Relaxed structures: Pd(111) on KCl(001) (rock salt structure)

The metal film is strained to fit the substrate, and the learned potential PET-MAD placed it. DFT then relaxed the substrate's upper half and the film's two nearest planes, with the rest of the film rigid.

The substrate's slab alone (15 Cl and 15 K atoms), relaxed in r2SCAN+rVV10:
30
Lattice="4.4089 8.8178 0 -8.8178 4.4089 0 0 0 27.1072" pbc="T T F"
Cl 0 0 5.5
K -2.203 2.204 5.518
Cl -4.409 4.409 5.5
Cl 0 4.409 5.5
K -6.612 6.613 5.518
K -2.203 6.613 5.518
K 2.206 6.613 5.518
Cl -4.409 8.818 5.5
Cl 0 8.818 5.5
K -2.203 11.022 5.518
K 0 0 8.635
Cl -2.204 2.204 8.635
K -4.409 4.409 8.635
K 0 4.409 8.635
Cl -6.613 6.613 8.635
Cl -2.204 6.613 8.635
Cl 2.204 6.613 8.635
K -4.409 8.818 8.635
K 0 8.818 8.635
Cl -2.204 11.022 8.635
K -2.205 2.204 11.749
K -6.614 6.613 11.749
K -2.205 6.613 11.749
K 2.204 6.613 11.749
K -2.205 11.022 11.749
Cl 0 0 11.773
Cl -4.409 4.409 11.773
Cl 0 4.409 11.773
Cl -4.409 8.818 11.773
Cl 0 8.818 11.773

The strained film alone (60 Pd atoms), relaxed in r2SCAN+rVV10:
60
Lattice="4.4089 8.8178 0 -8.8178 4.4089 0 0 0 27.1072" pbc="T T F"
Pd -1.862 1.38 14.005
Pd 0.783 2.261 14.005
Pd -3.92 3.143 14.005
Pd -1.275 4.025 14.005
Pd -5.977 4.907 14.005
Pd 1.371 4.907 14.005
Pd -3.332 5.788 14.005
Pd -0.687 6.67 14.005
Pd -5.39 7.552 14.005
Pd 1.959 7.552 14.005
Pd -2.744 8.434 14.005
Pd -0.099 9.316 14.005
Pd -4.802 10.197 14.005
Pd -2.156 11.079 14.005
Pd -4.214 12.843 14.005
Pd -0.77 2.5 16.286
Pd -5.473 3.382 16.286
Pd -2.828 4.264 16.286
Pd -7.53 5.146 16.286
Pd -0.182 5.146 16.286
Pd -4.885 6.027 16.286
Pd 2.463 6.027 16.286
Pd -2.24 6.909 16.286
Pd -6.943 7.791 16.286
Pd 0.406 7.791 16.286
Pd -4.297 8.673 16.286
Pd 3.051 8.673 16.286
Pd -1.652 9.554 16.286
Pd 0.993 10.436 16.286
Pd -3.709 11.318 16.286
Pd -0.264 0.98 18.541
Pd -2.321 2.744 18.541
Pd -7.024 3.626 18.541
Pd 0.324 3.626 18.541
Pd -4.379 4.507 18.541
Pd -1.733 5.389 18.541
Pd -6.436 6.271 18.541
Pd 0.912 6.271 18.541
Pd -3.791 7.153 18.541
Pd 3.557 7.153 18.541
Pd -1.146 8.034 18.541
Pd -5.849 8.916 18.541
Pd 1.5 8.916 18.541
Pd -3.203 9.798 18.541
Pd -0.558 10.68 18.541
Pd -1.831 1.274 20.787
Pd 0.814 2.156 20.787
Pd -3.889 3.038 20.787
Pd -1.244 3.919 20.787
Pd -5.946 4.801 20.787
Pd 1.402 4.801 20.787
Pd -3.301 5.683 20.787
Pd -0.656 6.565 20.787
Pd -5.359 7.447 20.787
Pd 1.99 7.447 20.787
Pd -2.713 8.328 20.787
Pd -0.068 9.21 20.787
Pd -4.771 10.092 20.787
Pd -2.125 10.974 20.787
Pd -4.183 12.737 20.787
